Relaxed crystal structures

LiNbOCl4 (C2), relaxed in r2SCAN+rVV10:
{"group": "I2", "cell": {"a": 8.598, "b": 3.961, "c": 8.66, "beta": 89.89}, "sites": [["Nb", "2a", 0, 0.065, 0], ["O", "2a", 0, 0.5078, 0], ["Li", "2b", 0.5, 0.253, 0], ["Cl", "4c", 0.2643, -0.0203, 0.0785], ["Cl", "4c", 0.9202, 0.0139, 0.264]]}

NbIO6 (R-3), relaxed in r2SCAN+rVV10:
{"group": "R-3", "cell": {"a": 5.037, "c": 13.216}, "sites": [["Nb", "3a", 0, 0, 0], ["I", "3b", 0, 0, 0.5], ["O", "18f", 0.0116, 0.3913, 0.248]]}

NbIO6 (P312), relaxed in r2SCAN+rVV10:
{"group": "P312", "cell": {"a": 5.24, "c": 4.914}, "sites": [["Nb", "1d", "1/3", "2/3", 0.5], ["I", "1f", "2/3", "1/3", 0.5], ["O", "6l", 0.3929, 0.0163, 0.2837]]}

NbReO6 (C2), relaxed in r2SCAN+rVV10:
{"group": "I2", "cell": {"a": 5.304, "b": 5.503, "c": 7.351, "beta": 89.76}, "sites": [["Nb", "2a", 0, 0.04, 0], ["Re", "2b", 0.5, 0.5284, 0], ["O", "4c", 0.0854, -0.0163, 0.2596], ["O", "4c", 0.2578, 0.2491, 0.9565], ["O", "4c", 0.2569, 0.7337, 0.9546]]}

NbReO6 (P21), relaxed in r2SCAN+rVV10:
{"group": "P2_1", "cell": {"a": 5.079, "b": 5.257, "c": 7.743, "beta": 90.73}, "sites": [["Nb", "2a", 0.7439, 0.035, 0.7966], ["Re", "2a", 0.752, 0.0388, 0.2875], ["O", "2a", 0.8399, 1.0535, 0.0171], ["O", "2a", 0.6583, 1.021, 0.5004], ["O", "2a", 0.9649, 0.334, 0.704], ["O", "2a", 0.0593, 0.8266, 0.7041], ["O", "2a", 0.4469, 0.2512, 0.7908], ["O", "2a", 0.5452, 0.7256, 0.7907]]}

NbReO6 (P4), relaxed in r2SCAN+rVV10:
{"group": "P4", "cell": {"a": 5.219, "c": 4.009}, "sites": [["Nb", "1a", 0, 0, 0.07], ["O", "1a", 0, 0, 0.5117], ["Re", "1b", 0.5, 0.5, 0.9166], ["O", "1b", 0.5, 0.5, 0.4905], ["O", "4d", 0.314, 0.2086, -0.0034]]}

NbIO6 (P21/c), relaxed in r2SCAN+rVV10:
{"group": "P2_1/n", "cell": {"a": 5.091, "b": 5.276, "c": 7.346, "beta": 90}, "sites": [["Nb", "2a", 0, 0, 0], ["I", "2d", 0, 0, 0.5], ["O", "4e", 0.1036, 0.0177, 0.2578], ["O", "4e", 0.2048, 0.3061, 0.9475], ["O", "4e", 0.3125, 0.7929, 0.9497]]}

NbIO6 (P-421m), relaxed in r2SCAN+rVV10:
{"group": "P-42_1m", "cell": {"a": 4.784, "c": 8.529}, "sites": [["Nb", "2c", 0, 0.5, 0.1106], ["I", "2c", 0, 0.5, 0.7171], ["O", "4e", 0.1868, 0.6868, 0.9163], ["O", "4e", 0.2124, 0.7124, 0.601], ["O", "4e", 0.2189, 0.7189, 0.2375]]}
